Relaxed structures: Im-3m W(111) on P63/mmc WSe2(0001)

4 cells of W(111) on 7 of WSe2(0001), with [01-1] along [5-4-10]; the film is strained by −2.3% and −2.3% in the plane and +2.2% along its normal. The learned potential PET-MAD placed the film on the substrate, for up to three pairs of terminations. DFT then relaxed up to 6 Å on each side of the interface, with the rest of the substrate held and the rest of the film rigid, and the same atoms of each slab alone.

The interface (Se56W80), relaxed in r2SCAN+rVV10:
136
Lattice="-1.6497 8.5719 0 -6.5986 -5.7146 0 0 0 50.4" pbc="T T F"
Se -6.592 -1.912 7.11
Se -3.293 -1.912 7.11
Se -4.942 0.946 7.11
Se -1.643 0.946 7.11
Se -6.592 3.803 7.11
Se -3.293 3.803 7.11
Se -1.643 6.66 7.11
W -6.595 -3.817 8.773
W -4.945 -0.959 8.773
W -1.646 -0.959 8.773
W -6.595 1.898 8.773
W -3.296 1.898 8.773
W -4.945 4.755 8.773
W -1.646 4.755 8.773
Se -6.595 -1.912 10.434
Se -3.296 -1.912 10.434
Se -4.945 0.945 10.434
Se -1.646 0.945 10.434
Se -6.595 3.803 10.434
Se -3.296 3.803 10.434
Se -1.646 6.66 10.434
Se -6.599 -3.81 13.75
Se -4.949 -0.952 13.75
Se -1.65 -0.952 13.75
Se -6.599 1.905 13.75
Se -3.299 1.905 13.75
Se -4.949 4.762 13.75
Se -1.65 4.762 13.75
W -6.599 -1.905 15.416
W -3.299 -1.905 15.416
W -4.949 0.952 15.416
W -1.65 0.952 15.416
W -6.599 3.81 15.416
W -3.299 3.81 15.416
W -1.65 6.667 15.416
Se -6.599 -3.81 17.082
Se -4.949 -0.952 17.082
Se -1.65 -0.952 17.082
Se -6.599 1.905 17.082
Se -3.299 1.905 17.082
Se -4.949 4.762 17.082
Se -1.65 4.762 17.082
Se -6.599 -1.905 20.291
Se -3.299 -1.905 20.291
Se -4.949 0.952 20.291
Se -1.65 0.952 20.291
Se -6.599 3.81 20.291
Se -3.299 3.81 20.291
Se -1.65 6.667 20.291
W -6.599 -3.81 21.958
W -4.949 -0.952 21.958
W -1.65 -0.952 21.958
W -6.599 1.905 21.958
W -3.299 1.905 21.958
W -4.949 4.762 21.958
W -1.65 4.762 21.958
Se -6.599 -1.905 23.624
Se -3.299 -1.905 23.624
Se -4.949 0.952 23.624
Se -1.65 0.952 23.624
Se -6.599 3.81 23.624
Se -3.299 3.81 23.624
Se -1.65 6.667 23.624
Se -6.561 1.896 26.843
Se -6.586 -3.818 26.855
Se -1.62 -0.965 26.904
Se -4.935 -0.935 26.859
Se -3.297 1.884 26.861
Se -1.644 4.748 26.906
Se -4.94 4.769 26.903
W -6.542 -1.92 28.531
W -4.945 0.953 28.531
W -1.644 0.976 28.535
W -6.609 3.765 28.53
W -1.556 6.679 28.549
W -3.325 -1.864 28.552
W -3.312 3.744 28.552
Se -6.583 -3.82 30.235
Se -1.618 -0.954 30.185
Se -1.628 4.744 30.178
Se -4.95 4.759 30.184
Se -4.962 -0.974 30.311
Se -6.585 1.938 30.323
Se -3.256 1.878 30.31
W -4.937 0.947 32.403
W -4.119 -3.345 32.575
W -0.811 -0.457 32.572
W -1.627 3.802 32.568
W -5.754 -1.416 33.348
W -2.471 1.419 33.35
W -6.572 2.836 33.353
W -3.283 5.714 33.366
W -6.583 -3.818 34.209
W -3.293 -0.961 34.211
W -7.405 0.469 34.212
W -4.104 3.316 34.195
W -4.929 0.949 35.143
W -4.115 -3.344 35.183
W -0.808 -0.469 35.182
W -1.623 3.803 35.181
W -5.757 -1.431 36.089
W -2.464 1.423 36.089
W -6.577 2.849 36.088
W -3.283 5.706 36.084
W -6.583 -3.816 37.022
W -3.284 -0.958 37.019
W -7.403 0.473 37.02
W -4.107 3.325 37.016
W -4.106 -3.337 37.961
W -0.807 -0.479 37.961
W -4.931 0.949 37.961
W -1.632 3.807 37.961
W -5.754 -1.431 38.894
W -2.455 1.426 38.894
W -6.579 2.855 38.894
W -3.28 5.712 38.894
W -6.578 -3.812 39.827
W -3.279 -0.955 39.827
W -7.403 0.474 39.827
W -4.104 3.331 39.827
W -4.103 -3.335 40.764
W -0.803 -0.478 40.764
W -4.928 0.951 40.764
W -1.628 3.808 40.764
W -5.751 -1.431 41.725
W -2.452 1.427 41.725
W -6.576 2.855 41.725
W -3.276 5.713 41.725
W -6.574 -3.81 42.56
W -3.275 -0.953 42.56
W -7.399 0.475 42.56
W -4.1 3.333 42.56
W -4.101 -3.333 43.316
W -0.801 -0.475 43.316
W -4.925 0.953 43.316
W -1.626 3.81 43.316

The strained slab of Im-3m W(111) alone (W52), relaxed in r2SCAN+rVV10:
52
Lattice="-1.6497 8.5719 0 -6.5986 -5.7146 0 0 0 24" pbc="T T F"
W -4.088 -3.333 6.642
W -0.789 -0.476 6.642
W -4.913 0.953 6.642
W -1.614 3.81 6.642
W -5.742 -1.44 7.406
W -2.443 1.418 7.406
W -6.567 2.846 7.406
W -3.268 5.704 7.406
W -6.57 -3.829 8.182
W -3.271 -0.972 8.182
W -7.395 0.456 8.182
W -4.096 3.314 8.182
W -4.093 -3.346 9.194
W -0.794 -0.489 9.194
W -4.918 0.94 9.194
W -1.619 3.797 9.194
W -5.743 -1.442 10.107
W -2.444 1.415 10.107
W -6.568 2.844 10.107
W -3.269 5.701 10.107
W -6.568 -3.824 11.055
W -3.269 -0.966 11.055
W -7.393 0.462 11.055
W -4.094 3.32 11.055
W -4.093 -3.345 11.999
W -0.794 -0.488 11.999
W -4.918 0.941 11.999
W -1.619 3.798 11.999
W -5.741 -1.439 12.932
W -2.442 1.418 12.932
W -6.566 2.847 12.932
W -3.267 5.704 12.932
W -6.565 -3.82 13.865
W -3.266 -0.963 13.865
W -7.39 0.466 13.865
W -4.09 3.323 13.865
W -4.09 -3.343 14.802
W -0.79 -0.486 14.802
W -4.914 0.943 14.802
W -1.615 3.8 14.802
W -5.738 -1.439 15.764
W -2.438 1.418 15.764
W -6.563 2.847 15.764
W -3.263 5.704 15.764
W -6.561 -3.819 16.598
W -3.262 -0.962 16.598
W -7.386 0.467 16.598
W -4.087 3.324 16.598
W -4.087 -3.341 17.354
W -0.788 -0.484 17.354
W -4.912 0.945 17.354
W -1.613 3.802 17.354
